Relaxed point defects in BeCdGe2As4 (I-4)

Each is one defect in a periodic cell, named by the atoms that it adds and removes. Nearby atoms may have rearranged, and its site needn't be the most stable one. Unless it was free, the lattice is the bulk crystal's, which may come from another functional.

P in place of one Ge atom (As24Be6Cd6Ge11P, charge -1), loosely relaxed in r2SCAN:
48
Lattice="2.8299 -8.4897 -5.6015 2.8299 8.4897 -5.6015 8.4897 -2.8299 5.6015" pbc="T T T"
Be 5.655 -0.011 -11.182
Cd 5.636 -2.781 -8.352
Ge 8.471 -0.011 -8.371
Cd 5.659 2.789 -8.371
As 7.212 -4.219 -6.877
As 9.795 -1.422 -6.901
As 4.094 4.261 -6.916
As 4.152 -1.304 -6.806
As 7.156 1.343 -6.821
Ge 5.658 -5.646 -5.592
Be 8.583 -2.905 -5.624
Be 2.875 -2.795 -5.557
Be 8.448 2.797 -5.556
P 5.636 0.029 -5.426
As 7.197 -1.719 -4.397
As 4.052 1.691 -4.405
As 7.062 -7.218 -4.303
As 4.248 -4.118 -4.273
As 9.871 -4.087 -4.275
As 12.723 -1.556 -4.317
As 9.907 1.541 -4.304
As 7.028 4.096 -4.317
As 4.256 7.2 -4.32
Cd 8.405 -0.03 -2.86
Cd 8.47 -5.664 -2.775
Ge 5.746 -2.854 -2.816
Ge 11.296 -2.783 -2.76
Cd 2.841 0.041 -2.822
Ge 5.539 2.831 -2.842
As 10.09 -7.039 -1.288
As 4.428 -1.397 -1.345
As 9.994 -1.357 -1.293
As 1.273 1.395 -1.258
As 6.886 1.431 -1.341
As 10.036 4.247 -1.274
As 6.907 -4.287 -1.238
Ge 8.503 -8.468 -0.012
Ge 2.841 -2.815 -0.043
Ge 8.481 -2.822 -0.006
Be 5.666 0.019 -0.012
Be 11.223 0.11 -0.041
Ge 8.454 2.833 0.054
As 9.901 -4.368 1.289
As 7.076 -1.264 1.287
As 9.923 1.288 1.308
Ge 8.478 -5.634 2.804
Cd 5.668 -2.857 2.777
Ge 8.515 -0.007 2.817

P in place of one Ge atom (As24Be6Cd6Ge11P, charge -3), relaxed in r2SCAN:
48
Lattice="2.8299 -8.4897 -5.6015 2.8299 8.4897 -5.6015 8.4897 -2.8299 5.6015" pbc="T T T"
Ge 8.447 -0.014 -8.413
Cd 5.63 2.823 -8.352
Cd 5.877 -3.015 -8.231
As 4.176 -1.504 -6.889
As 9.703 -1.465 -6.913
As 7.256 1.437 -6.894
As 4.051 4.283 -6.896
As 7.433 -4.524 -6.84
Ge 5.647 -5.527 -5.592
Be 8.37 -2.86 -5.642
Be 2.823 -2.779 -5.588
Be 14.124 -2.803 -5.559
Ge 11.281 0.005 -5.592
Ge 5.62 5.715 -5.573
Ge 5.664 0.048 -5.537
As 4.194 1.697 -4.358
As 7.056 3.99 -4.389
As 7.001 -7.199 -4.329
As 4.161 -4.045 -4.25
As 9.848 -4.02 -4.339
As 7.118 -1.572 -4.306
As 12.725 -1.566 -4.296
As 9.854 1.603 -4.309
As 4.124 7.229 -4.278
P 6.358 1.941 -3.581
Cd 8.525 -5.685 -2.863
Ge 11.359 -2.907 -2.773
Ge 5.665 -2.792 -2.798
Cd 2.868 0.088 -2.797
Cd 8.428 5.59 -2.826
Cd 8.567 -0.068 -2.73
As 10.07 -7.055 -1.287
As 6.975 -4.24 -1.338
As 4.424 -1.353 -1.304
As 6.888 1.394 -1.345
As 10.048 4.309 -1.265
As 10.146 -1.436 -1.219
As 1.278 1.423 -1.227
Be 5.705 -5.616 -0.047
Ge 8.463 -2.784 -0.004
Be 5.617 0.054 -0.015
Be 11.265 0.126 0.002
Ge 8.449 2.846 0.005
As 9.894 -4.322 1.294
As 7.016 -1.235 1.293
As 9.947 1.291 1.337
Ge 8.459 -5.606 2.812
Ge 8.515 -0.009 2.823

P in place of one Ge atom (As24Be6Cd6Ge11P, charge -2, atomic moments summing to 0.6 μB), relaxed in r2SCAN:
48
Lattice="2.8299 -8.4897 -5.6015 2.8299 8.4897 -5.6015 8.4897 -2.8299 5.6015" pbc="T T T"
Ge 8.466 -0.013 -8.406
Cd 5.633 2.812 -8.367
Cd 5.879 -3.027 -8.244
As 4.167 -1.524 -6.918
As 9.702 -1.458 -6.886
As 7.236 1.42 -6.897
As 4.057 4.259 -6.899
As 7.42 -4.517 -6.83
Ge 5.639 -5.523 -5.59
Be 8.341 -2.846 -5.611
Be 14.133 -2.808 -5.574
Ge 5.637 0.004 -5.604
Ge 11.286 -0.004 -5.605
Ge 5.596 5.698 -5.592
As 4.265 1.653 -4.352
As 7.083 4.068 -4.404
As 6.992 -7.19 -4.329
As 4.155 -4.048 -4.255
As 9.857 -4.035 -4.334
As 12.715 -1.565 -4.305
As 7.072 -1.533 -4.285
As 9.878 1.576 -4.319
As 4.155 7.214 -4.274
P 6.406 2.027 -3.57
Cd 8.521 -5.692 -2.864
Ge 11.354 -2.902 -2.776
Ge 5.643 -2.8 -2.787
Cd 2.875 0.084 -2.784
Cd 8.442 5.631 -2.803
Cd 8.571 -0.056 -2.722
As 10.051 -7.058 -1.28
As 6.981 -4.24 -1.346
As 4.393 -1.381 -1.271
As 6.916 1.418 -1.327
As 10.048 4.292 -1.283
As 10.142 -1.443 -1.218
As 1.282 1.434 -1.238
Be 5.7 -5.621 -0.055
Be 11.302 -5.613 0.018
Ge 8.46 -2.788 -0.002
Be 5.607 0.064 -0.002
Be 11.282 0.097 0.027
Ge 8.457 2.861 0.003
As 9.896 -4.316 1.298
As 7.02 -1.23 1.289
As 9.918 1.303 1.33
Ge 8.471 -5.624 2.802
Ge 8.499 -0.002 2.825

P in place of one Ge atom (As64Be16Cd16Ge31P, charge +1), relaxed in r2SCAN:
128
Lattice="0 -11.3196 -11.2031 -11.3196 0 -11.2031 11.3196 0 -11.2031" pbc="T T T"
Ge -2.824 -11.316 -30.809
Cd -0.002 -8.495 -30.791
As 1.559 -9.919 -29.299
Be 2.826 -8.542 -27.996
As 4.25 -9.785 -26.709
As -1.387 -9.746 -26.662
As 1.387 -7.248 -26.665
P -0.002 -8.494 -25.212
Cd 2.835 -5.659 -25.177
As -4.406 -9.904 -23.698
As 1.242 -9.865 -23.749
As 6.936 -9.901 -23.689
As -1.244 -7.124 -23.749
As 4.4 -7.082 -23.699
As 1.281 -4.224 -23.701
Ge -8.494 -8.497 -22.397
Ge -2.838 -8.525 -22.405
Ge 2.833 -8.463 -22.405
Ge 8.493 -8.493 -22.397
Be 0.049 -5.666 -22.439
Ge -2.827 -2.831 -22.399
As -7.066 -10.047 -21.113
As -1.406 -10.05 -21.113
As 4.249 -10.042 -21.128
As 9.918 -10.048 -21.114
As -4.252 -6.949 -21.124
As 1.403 -6.939 -21.11
As 7.065 -6.944 -21.112
As -1.398 -4.41 -21.142
As 4.256 -4.388 -21.12
As 1.401 -1.285 -21.112
Ge 2.82 -11.316 -19.624
Cd -5.675 -8.491 -19.579
Cd -0.004 -8.494 -19.587
Cd 5.669 -8.498 -19.581
Ge -2.826 -5.67 -19.622
Ge 2.834 -5.659 -19.614
Cd -5.663 -2.834 -19.586
Cd -0.008 -2.844 -19.594
Cd 5.657 -2.835 -19.591
As -4.106 -9.914 -18.094
As 1.555 -9.914 -18.094
As 7.24 -9.909 -18.065
As -7.244 -7.077 -18.064
As -1.559 -7.072 -18.094
As 4.102 -7.074 -18.095
As 9.758 -7.07 -18.096
As -4.103 -4.263 -18.098
As 1.552 -4.259 -18.095
As 7.213 -4.256 -18.091
As -1.552 -1.402 -18.077
As 4.103 -1.412 -18.092
Be -2.826 -8.498 -16.819
Be 2.828 -8.493 -16.819
Be 8.495 -8.45 -16.794
Ge -5.661 -5.668 -16.797
Ge 0 -5.668 -16.8
Ge 5.651 -5.659 -16.803
Ge 11.286 -5.659 -16.792
Be -2.828 -2.839 -16.817
Be 2.836 -2.843 -16.825
Ge -5.662 0.001 -16.797
Ge 0.035 -0.013 -16.792
Ge 5.667 -0.012 -16.803
As -1.426 -9.772 -15.514
As 4.227 -9.772 -15.516
As -4.229 -7.218 -15.519
As 1.426 -7.218 -15.516
As 7.069 -7.207 -15.509
As -7.088 -4.114 -15.517
As -1.426 -4.116 -15.516
As 4.23 -4.113 -15.514
As 9.886 -4.097 -15.508
As -4.233 -1.555 -15.519
As 1.434 -1.576 -15.51
As 7.089 -1.56 -15.517
Ge -5.648 -8.495 -14.014
Ge -0.002 -8.493 -14.013
Ge 5.645 -8.491 -14.014
Cd -2.833 -5.663 -13.986
Cd 2.827 -5.665 -13.986
Cd 8.48 -5.657 -13.999
Ge -5.661 -2.832 -14.011
Ge -0.002 -2.845 -14.013
Ge 5.658 -2.833 -14.02
Cd -8.493 -0.005 -13.987
Cd -2.842 -0.009 -13.972
Cd 2.834 -0.014 -13.999
Cd 8.487 -0.004 -13.988
As 1.271 -9.901 -12.49
As -1.274 -7.086 -12.49
As 4.381 -7.087 -12.485
As -4.391 -4.242 -12.49
As 1.27 -4.246 -12.486
As 6.931 -4.239 -12.484
As -6.932 -1.424 -12.49
As -1.286 -1.444 -12.498
As 4.385 -1.429 -12.484
As 10.046 -1.421 -12.487
Be -5.654 -5.662 -11.211
Be -0.001 -5.669 -11.212
Be 5.656 -5.666 -11.214
Ge -8.484 -2.827 -11.194
Ge -2.837 -2.842 -11.192
Ge 2.824 -2.838 -11.196
Be -5.665 -0.009 -11.209
Be -0.048 -0.003 -11.238
Be 5.666 -0.005 -11.215
As 1.402 -6.944 -9.908
As -1.401 -4.387 -9.911
As 4.25 -4.39 -9.904
As -4.258 -1.284 -9.913
As 1.396 -1.261 -9.938
As 7.068 -1.281 -9.901
Ge -2.835 -5.657 -8.413
Ge 2.82 -5.669 -8.402
Cd 0.002 -2.824 -8.392
Ge -8.488 -0.011 -8.413
Ge -2.838 -0.007 -8.411
As 1.548 -4.264 -6.875
As -1.556 -1.408 -6.893
As 4.099 -1.403 -6.896
Be -2.832 -2.83 -5.622
Be 2.83 -2.831 -5.615
Ge -0.002 -0.001 -5.597
As 1.426 -1.554 -4.317
Ge -0.002 -2.82 -2.811
Be 0.004 -0.003 -0.01

P in place of one Ge atom (As64Be16Cd16Ge31P, atomic moments summing to 0.6 μB), loosely relaxed in r2SCAN:
128
Lattice="0 -11.3196 -11.2031 -11.3196 0 -11.2031 11.3196 0 -11.2031" pbc="T T T"
Cd -0.004 -8.487 -30.789
As 1.551 -9.915 -29.292
Be 2.814 -8.526 -27.995
As 4.229 -9.777 -26.695
As -1.453 -9.722 -26.725
As 1.322 -7.259 -26.69
P -0.006 -8.549 -25.252
Cd 2.81 -5.715 -25.196
Cd 2.796 -11.294 -25.146
As -1.23 -7.144 -23.787
As -4.399 -9.914 -23.705
As 1.222 -9.858 -23.658
As 6.938 -9.906 -23.687
As 4.395 -7.084 -23.684
As 1.285 -4.236 -23.714
Be 0.064 -5.694 -22.462
Ge -8.495 -8.49 -22.393
Ge -2.821 -8.528 -22.424
Ge 2.871 -8.509 -22.36
Ge 8.489 -8.49 -22.396
Ge -2.817 -2.841 -22.397
Ge 2.829 -2.831 -22.399
As -1.391 -4.433 -21.156
As -1.403 -10.058 -21.116
As 4.315 -10.069 -21.07
As -7.07 -10.048 -21.115
As 9.917 -10.043 -21.113
As -4.241 -6.955 -21.137
As 1.423 -6.942 -21.113
As 7.061 -6.93 -21.123
As 4.253 -4.387 -21.121
As 1.397 -1.285 -21.114
Ge -2.843 -11.317 -19.611
Ge 8.493 -11.313 -19.606
Cd -5.676 -8.483 -19.584
Cd 0.003 -8.489 -19.602
Cd 5.696 -8.481 -19.562
Ge -2.825 -5.674 -19.622
Ge 2.826 -5.655 -19.612
Cd -0.017 -2.854 -19.605
Cd -5.668 -2.833 -19.588
Cd 5.656 -2.829 -19.596
Ge 2.824 -0.008 -19.612
As -4.114 -9.907 -18.089
As 1.555 -9.911 -18.097
As 7.235 -9.917 -18.061
As -7.244 -7.071 -18.068
As -1.554 -7.078 -18.094
As 4.099 -7.069 -18.093
As 9.749 -7.062 -18.104
As -4.106 -4.262 -18.098
As 1.552 -4.25 -18.088
As 7.212 -4.249 -18.095
As -1.552 -1.406 -18.085
As 4.1 -1.411 -18.09
Be -2.829 -8.495 -16.821
Be 2.827 -8.492 -16.823
Be 8.472 -8.433 -16.836
Ge -5.662 -5.67 -16.79
Ge -0.003 -5.665 -16.797
Ge 5.646 -5.652 -16.803
Be -2.832 -2.836 -16.821
Be 2.824 -2.826 -16.818
Ge 0.007 0.001 -16.786
Ge 5.65 0 -16.791
As -1.425 -9.769 -15.515
As 4.225 -9.769 -15.517
As -4.231 -7.222 -15.513
As 1.421 -7.219 -15.517
As 7.061 -7.205 -15.517
As -7.104 -4.132 -15.512
As -1.427 -4.111 -15.515
As 4.225 -4.103 -15.513
As 9.876 -4.083 -15.519
As -4.249 -1.562 -15.519
As 7.078 -1.553 -15.519
As 1.434 -1.547 -15.498
Ge -5.655 -8.493 -14.002
Ge -0.004 -8.491 -14.009
Ge 5.645 -8.494 -14.015
Cd -2.833 -5.662 -13.987
Cd 2.823 -5.663 -13.991
Cd 8.491 -5.663 -14.012
Ge -5.674 -2.845 -14.013
Ge 0 -2.836 -14.012
Ge 5.657 -2.83 -14.012
Cd -8.495 0 -13.989
Cd -2.831 -0.006 -13.999
Cd 8.488 -0.004 -13.992
As 1.27 -9.898 -12.486
As -1.275 -7.082 -12.488
As 4.38 -7.084 -12.49
As -4.398 -4.246 -12.49
As 1.271 -4.242 -12.488
As 6.94 -4.245 -12.493
As -6.937 -1.424 -12.493
As -1.278 -1.428 -12.498
As 4.387 -1.419 -12.485
As 10.047 -1.422 -12.489
Be -5.661 -5.663 -11.224
Be -0.001 -5.664 -11.216
Be 5.665 -5.67 -11.225
Ge -2.838 -2.835 -11.204
Ge 2.833 -2.836 -11.197
Be -5.666 -0.009 -11.219
Be -0.035 -0.031 -11.219
Be 5.679 -0.015 -11.207
As 1.404 -6.934 -9.907
As -1.402 -4.378 -9.917
As 4.261 -4.394 -9.916
As -4.257 -1.276 -9.917
As 1.424 -1.258 -9.931
As 7.08 -1.294 -9.903
Ge -2.835 -5.653 -8.42
Ge 2.823 -5.648 -8.402
Cd 0.009 -2.806 -8.412
Ge 2.843 -0.002 -8.403
As 1.564 -4.215 -6.899
As -1.557 -1.406 -6.897
As 4.089 -1.428 -6.882
Ge -0.026 -5.633 -5.614
Be -2.837 -2.82 -5.626
Be 2.83 -2.837 -5.613
Ge 0 0 -5.596
Ge 5.646 -0.005 -5.602
As 1.425 -1.555 -4.314
Ge -0.006 -2.824 -2.815
Be 0 -0.002 -0.014

P in place of one Ge atom (As24Be6Cd6Ge11P, charge +1), relaxed in HSE06:
48
Lattice="2.8299 -8.4897 -5.6015 2.8299 8.4897 -5.6015 8.4897 -2.8299 5.6015" pbc="T T T"
Be 5.657 0.006 -11.195
Cd 5.647 -2.832 -8.431
Ge 8.493 -0.005 -8.4
As 7.253 -4.289 -6.954
As 4.115 -1.408 -6.877
As 9.78 -1.406 -6.896
As 7.225 1.419 -6.892
As 4.11 4.23 -6.902
Ge 5.652 -5.693 -5.62
Be 2.84 -2.825 -5.591
Be 8.542 -2.84 -5.615
Ge 5.699 -0.009 -5.6
Be 8.486 2.785 -5.561
Be 2.845 2.867 -5.568
Ge 5.623 5.652 -5.598
As 7.071 -7.215 -4.321
As 4.265 -4.115 -4.341
As 9.892 -4.111 -4.298
As 7.093 -1.595 -4.331
As 12.733 -1.557 -4.326
As 9.922 1.539 -4.307
As 4.288 1.569 -4.259
As 7.034 4.068 -4.268
As 4.239 7.221 -4.318
Cd 2.842 -5.669 -2.826
Cd 8.465 -5.663 -2.78
Ge 5.664 -2.852 -2.797
Ge 11.33 -2.824 -2.796
Cd 2.826 -0.015 -2.773
Cd 8.511 -0.032 -2.818
P 5.663 2.825 -2.8
As 6.901 1.444 -1.355
As 10.049 -7.062 -1.285
As 6.91 -4.253 -1.252
As 4.383 -1.45 -1.281
As 10.069 -1.418 -1.257
As 1.253 1.413 -1.306
As 10.059 4.257 -1.301
Ge 8.5 -8.485 -0.003
Ge 8.485 -2.831 0.007
Be 5.616 0.011 -0.016
Ge 8.477 2.874 -0.017
As 9.911 -4.38 1.285
As 7.06 -1.256 1.253
As 9.866 1.286 1.26
Ge 8.497 -5.66 2.804
Cd 5.667 -2.819 2.79
Ge 8.467 0.012 2.796

P in place of one Ge atom (As24Be6Cd6Ge11P, atomic moments summing to 0.6 μB), loosely relaxed in HSE06:
48
Lattice="2.8299 -8.4897 -5.6015 2.8299 8.4897 -5.6015 8.4897 -2.8299 5.6015" pbc="T T T"
Be 5.658 0.009 -11.184
Cd 5.659 -2.838 -8.421
As 7.283 -4.28 -6.95
As 4.111 -1.413 -6.876
As 9.778 -1.416 -6.901
As 7.238 1.418 -6.891
As 4.092 4.226 -6.896
Ge 5.647 -5.684 -5.631
Be 2.841 -2.824 -5.595
Be 8.558 -2.847 -5.619
Ge 5.698 -0.01 -5.579
Be 8.484 2.779 -5.564
Be 2.834 2.869 -5.574
Ge 5.631 5.657 -5.605
As 7.076 -7.218 -4.329
As 4.25 -4.102 -4.336
As 9.892 -4.096 -4.301
As 7.113 -1.623 -4.34
As 12.735 -1.561 -4.322
As 4.256 1.591 -4.272
As 9.915 1.551 -4.305
As 7.028 4.043 -4.269
As 4.232 7.229 -4.319
Ge 5.668 -8.493 -2.803
Cd 2.841 -5.667 -2.814
Cd 8.468 -5.66 -2.788
Ge 5.664 -2.847 -2.799
Ge 11.323 -2.821 -2.789
Cd 2.823 -0.007 -2.777
Cd 8.496 -0.029 -2.82
P 5.65 2.811 -2.804
As 6.872 1.431 -1.355
As 10.061 -7.055 -1.288
As 6.895 -4.266 -1.254
As 4.403 -1.423 -1.289
As 10.065 -1.403 -1.257
As 1.237 1.397 -1.297
As 10.08 4.277 -1.292
Ge 8.498 -8.48 -0.004
Ge 8.48 -2.831 0.007
Be 5.618 0.012 -0.015
Ge 8.487 2.862 -0.018
As 9.921 -4.389 1.28
As 7.047 -1.246 1.256
As 9.896 1.268 1.274
Ge 8.497 -5.651 2.809
Cd 5.667 -2.836 2.784
Ge 8.477 0.007 2.796

P in place of one Ge atom (As24Be6Cd6Ge11P, charge -1), relaxed in HSE06:
48
Lattice="2.8299 -8.4897 -5.6015 2.8299 8.4897 -5.6015 8.4897 -2.8299 5.6015" pbc="T T T"
Be 5.651 0.018 -11.185
Ge 8.477 -0.01 -8.409
Cd 5.639 2.806 -8.372
Cd 5.857 -3.025 -8.249
As 7.422 -4.521 -6.851
As 4.158 -1.515 -6.922
As 9.691 -1.446 -6.863
As 7.225 1.398 -6.889
As 4.071 4.26 -6.895
Ge 5.647 -5.51 -5.595
Be 8.318 -2.856 -5.595
Ge 5.629 -0.018 -5.623
Ge 11.29 -0.015 -5.611
Be 2.811 2.913 -5.557
Ge 5.59 5.697 -5.598
As 7.094 4.121 -4.418
As 6.986 -7.182 -4.34
As 4.157 -4.063 -4.263
As 9.867 -4.062 -4.332
As 12.709 -1.563 -4.309
As 7.053 -1.511 -4.273
As 9.894 1.55 -4.326
As 4.317 1.628 -4.337
As 4.177 7.194 -4.27
P 6.43 2.094 -3.555
Cd 8.506 -5.696 -2.859
Ge 11.351 -2.901 -2.779
Ge 5.631 -2.808 -2.793
Cd 2.869 0.087 -2.771
Cd 8.443 5.662 -2.787
Cd 8.575 -0.055 -2.727
As 10.034 -7.07 -1.272
As 6.98 -4.225 -1.344
As 4.371 -1.408 -1.262
As 6.945 1.433 -1.316
As 10.042 4.267 -1.296
As 10.138 -1.457 -1.216
As 1.285 1.459 -1.238
Be 5.699 -5.62 -0.06
Be 11.297 -5.621 0.024
Ge 8.46 -2.791 0.007
Be 5.601 0.068 0.002
Ge 8.461 2.872 -0.001
As 9.898 -4.311 1.298
As 7.027 -1.231 1.283
As 9.883 1.322 1.316
Ge 8.482 -5.638 2.786
Ge 8.485 0.002 2.822

P in place of one Ge atom (As24Be6Cd6Ge11P, charge -3), relaxed in HSE06:
48
Lattice="2.8299 -8.4897 -5.6015 2.8299 8.4897 -5.6015 8.4897 -2.8299 5.6015" pbc="T T T"
Be 5.641 0.032 -11.163
Ge 8.448 -0.016 -8.418
Cd 5.627 2.827 -8.346
Cd 5.865 -3.015 -8.244
As 7.452 -4.52 -6.861
As 4.168 -1.506 -6.896
As 9.7 -1.457 -6.9
As 7.253 1.424 -6.884
As 4.043 4.291 -6.887
Ge 5.666 -5.506 -5.6
Be 8.363 -2.864 -5.636
Be 2.824 -2.784 -5.587
Ge 5.65 0.031 -5.556
Ge 11.284 0.004 -5.587
Ge 5.629 5.711 -5.561
As 4.214 1.689 -4.375
As 7.06 3.973 -4.375
As 6.999 -7.192 -4.337
As 4.17 -4.048 -4.253
As 9.852 -4.016 -4.339
As 7.117 -1.557 -4.316
As 12.727 -1.569 -4.3
As 9.847 1.594 -4.309
As 4.121 7.23 -4.28
P 6.365 1.929 -3.571
Cd 8.519 -5.676 -2.861
Ge 11.355 -2.904 -2.775
Ge 5.67 -2.781 -2.805
Cd 2.87 0.099 -2.798
Cd 8.427 5.591 -2.819
Cd 8.552 -0.064 -2.727
As 10.067 -7.063 -1.286
As 6.964 -4.233 -1.331
As 4.429 -1.352 -1.304
As 6.874 1.406 -1.344
As 10.052 4.306 -1.258
As 10.141 -1.438 -1.218
As 1.288 1.442 -1.217
Be 5.701 -5.62 -0.039
Ge 8.467 -2.791 0.001
Be 5.616 0.053 -0.016
Be 11.27 0.119 0.005
Ge 8.451 2.847 0.011
As 9.895 -4.329 1.299
As 7.021 -1.241 1.288
As 9.944 1.284 1.329
Ge 8.451 -5.61 2.809
Ge 8.515 -0.012 2.82

P in place of one Ge atom (As24Be6Cd6Ge11P, charge -2, atomic moments summing to 0.6 μB), relaxed in HSE06:
48
Lattice="2.8299 -8.4897 -5.6015 2.8299 8.4897 -5.6015 8.4897 -2.8299 5.6015" pbc="T T T"
Be 5.65 0.022 -11.176
Ge 8.466 -0.012 -8.414
Cd 5.631 2.815 -8.361
Cd 5.865 -3.027 -8.251
As 4.159 -1.517 -6.919
As 9.694 -1.451 -6.878
As 7.236 1.409 -6.888
As 4.049 4.266 -6.893
As 7.437 -4.515 -6.845
Ge 5.654 -5.506 -5.595
Be 8.335 -2.852 -5.607
Ge 5.631 -0.004 -5.606
Ge 11.288 -0.006 -5.6
Ge 5.601 5.697 -5.586
As 4.278 1.65 -4.361
As 7.084 4.056 -4.399
As 6.994 -7.185 -4.339
As 4.16 -4.053 -4.256
As 9.858 -4.035 -4.335
As 12.719 -1.568 -4.309
As 7.075 -1.524 -4.29
As 9.873 1.571 -4.319
As 4.154 7.21 -4.275
P 6.409 2.022 -3.564
Cd 8.514 -5.685 -2.861
Ge 11.35 -2.9 -2.781
Ge 5.647 -2.795 -2.796
Cd 2.875 0.092 -2.782
Cd 8.439 5.632 -2.798
Cd 8.561 -0.052 -2.72
As 10.051 -7.067 -1.279
As 6.972 -4.23 -1.339
As 4.397 -1.386 -1.272
As 6.908 1.43 -1.327
As 10.053 4.286 -1.278
As 10.138 -1.448 -1.218
As 1.289 1.449 -1.228
Be 5.698 -5.622 -0.05
Be 11.304 -5.617 0.019
Ge 8.462 -2.792 0.005
Be 5.608 0.063 -0.007
Be 11.283 0.09 0.027
Ge 8.458 2.863 0.007
As 9.899 -4.319 1.299
As 7.023 -1.231 1.286
As 9.915 1.298 1.322
Ge 8.468 -5.626 2.796
Ge 8.502 -0.005 2.822
